Relaxed point defects in Ba2ZnNiO5 (Pmc21)

Each is one defect in a periodic cell, named by the atoms that it adds and removes. Nearby atoms may have rearranged, and its site needn't be the most stable one. Unless it was free, the lattice is the bulk crystal's, which may come from another functional.

One O vacancy (Ba16Ni8O39Zn8), relaxed in r2SCAN+U:
71
Lattice="-9.3882 -5.6636 0 18.7764 0 0 0 5.6636 9.9206" pbc="T T T"
O 2.272 -1.282 0.127
O 7.14 -1.283 0.102
O 11.637 -1.282 0.102
O 16.505 -1.281 0.128
O 0 -2.499 0.974
O 9.389 -2.499 0.968
O 0 -0.03 1.034
O 9.388 -0.035 1.042
Ba 4.679 -1.575 1.623
Ba 14.099 -1.574 1.623
Ni -1.265 -1.332 1.688
Ni 1.266 -1.332 1.689
Ni 8.122 -1.334 1.677
Ni 10.656 -1.334 1.677
O -2.254 -2.764 2.342
O 2.255 -2.763 2.343
O 7.109 -2.755 2.321
O 11.668 -2.754 2.321
O 2.553 -0.085 2.482
O 6.826 -0.067 2.452
O 11.951 -0.067 2.453
O 16.224 -0.086 2.483
O 9.388 -1.358 3.171
O 0.001 -1.346 3.153
Ba 0 1.433 3.26
Ba 9.388 1.448 3.328
Zn 3.124 1.496 3.377
Zn 6.242 1.502 3.354
Zn 12.535 1.502 3.354
Zn 15.654 1.495 3.377
O -4.7 -3.228 3.881
O 4.701 -3.229 3.882
Ba 7.306 -1.375 4.906
Ba 11.469 -1.376 4.906
Ba -2.009 -1.423 4.968
Ba 2.01 -1.422 4.968
O -2.112 1.447 5.03
O 2.115 1.445 5.031
O 7.114 1.342 5.086
O 11.663 1.341 5.087
O 9.389 2.501 5.933
O 9.388 0.012 5.989
O 0.001 0.072 5.99
Ni 8.121 1.341 6.65
Ni 10.657 1.341 6.65
Ba 4.706 1.613 6.581
Ba 14.072 1.613 6.581
Ni -1.297 1.292 6.692
Ni 1.298 1.291 6.692
O 2.107 2.88 7.244
O 16.671 2.88 7.244
O 7.15 2.78 7.329
O 11.627 2.78 7.328
O -2.768 0.042 7.4
O 2.77 0.042 7.402
O -6.802 0.105 7.427
O 6.802 0.105 7.426
O 0.001 1.371 8.111
O 9.388 1.35 8.111
Zn 3.126 4.158 8.309
Zn 6.161 4.16 8.339
Ba 9.388 4.226 8.295
Zn 12.615 4.159 8.34
Zn 15.652 4.158 8.31
Ba 0.001 4.3 8.367
O 14.13 3.15 8.883
O 4.647 3.15 8.884
Ba -2.025 1.449 9.905
Ba 2.026 1.45 9.904
Ba 7.345 1.464 9.898
Ba 11.432 1.463 9.9
